Relaxed structures: CrRuP

Hydrostatic pressure was applied to CrRuP. The atoms and the lattice relaxed at each pressure.

CrRuP (Pnma), at 2.5 GPa, spin-polarized, relaxed in r2SCAN (VASP):
{"group": "Pnma", "cell": {"a": 6.14, "b": 3.758, "c": 6.868}, "sites": [["Cr", "4c", 0.0263, 0.25, 0.8269], ["P", "4c", 0.228, 0.75, 0.6223], ["Ru", "4c", 0.1486, 0.25, 0.4356]]}

CrRuP (Pnma), at 2.5 GPa, spin-polarized, relaxed in PBEsol (VASP):
{"group": "Pnma", "cell": {"a": 5.976, "b": 3.706, "c": 6.808}, "sites": [["Cr", "4c", 0.0254, 0.25, 0.3279], ["P", "4c", 0.2385, 0.75, 0.1205], ["Ru", "4c", 0.1482, 0.25, 0.9356]]}

CrRuP (Pnma), at 5 GPa, spin-polarized, relaxed in r2SCAN (VASP):
{"group": "Pnma", "cell": {"a": 6.105, "b": 3.743, "c": 6.85}, "sites": [["Cr", "4c", 0.0261, 0.25, 0.3267], ["P", "4c", 0.229, 0.75, 0.1222], ["Ru", "4c", 0.1489, 0.25, 0.9356]]}

CrRuP (Pnma), at 5 GPa, spin-polarized, relaxed in PBEsol (VASP):
{"group": "Pnma", "cell": {"a": 5.948, "b": 3.693, "c": 6.789}, "sites": [["Cr", "4c", 0.0252, 0.25, 0.8278], ["P", "4c", 0.2395, 0.75, 0.6203], ["Ru", "4c", 0.1483, 0.25, 0.4356]]}

CrRuP (Pnma), at 7.5 GPa, spin-polarized, relaxed in r2SCAN (VASP):
{"group": "Pnma", "cell": {"a": 6.074, "b": 3.729, "c": 6.831}, "sites": [["Cr", "4c", 0.0261, 0.25, 0.3265], ["P", "4c", 0.2299, 0.75, 0.1223], ["Ru", "4c", 0.1491, 0.25, 0.9357]]}

CrRuP (started in Pnma), at 7.5 GPa, spin-polarized, relaxed in PBEsol (VASP):
{"group": "Pmn2_1", "cell": {"a": 3.681, "b": 5.919, "c": 6.773}, "sites": [["Cr", "2a", 0, 0.2752, 0.6724], ["Cr", "2a", 0, 0.775, 0.8276], ["P", "2a", 0, 0.0094, 0.1201], ["P", "2a", 0, 0.5095, 0.3799], ["Ru", "2a", 0, 0.3983, 0.0644], ["Ru", "2a", 0, 0.8984, 0.4356]]}
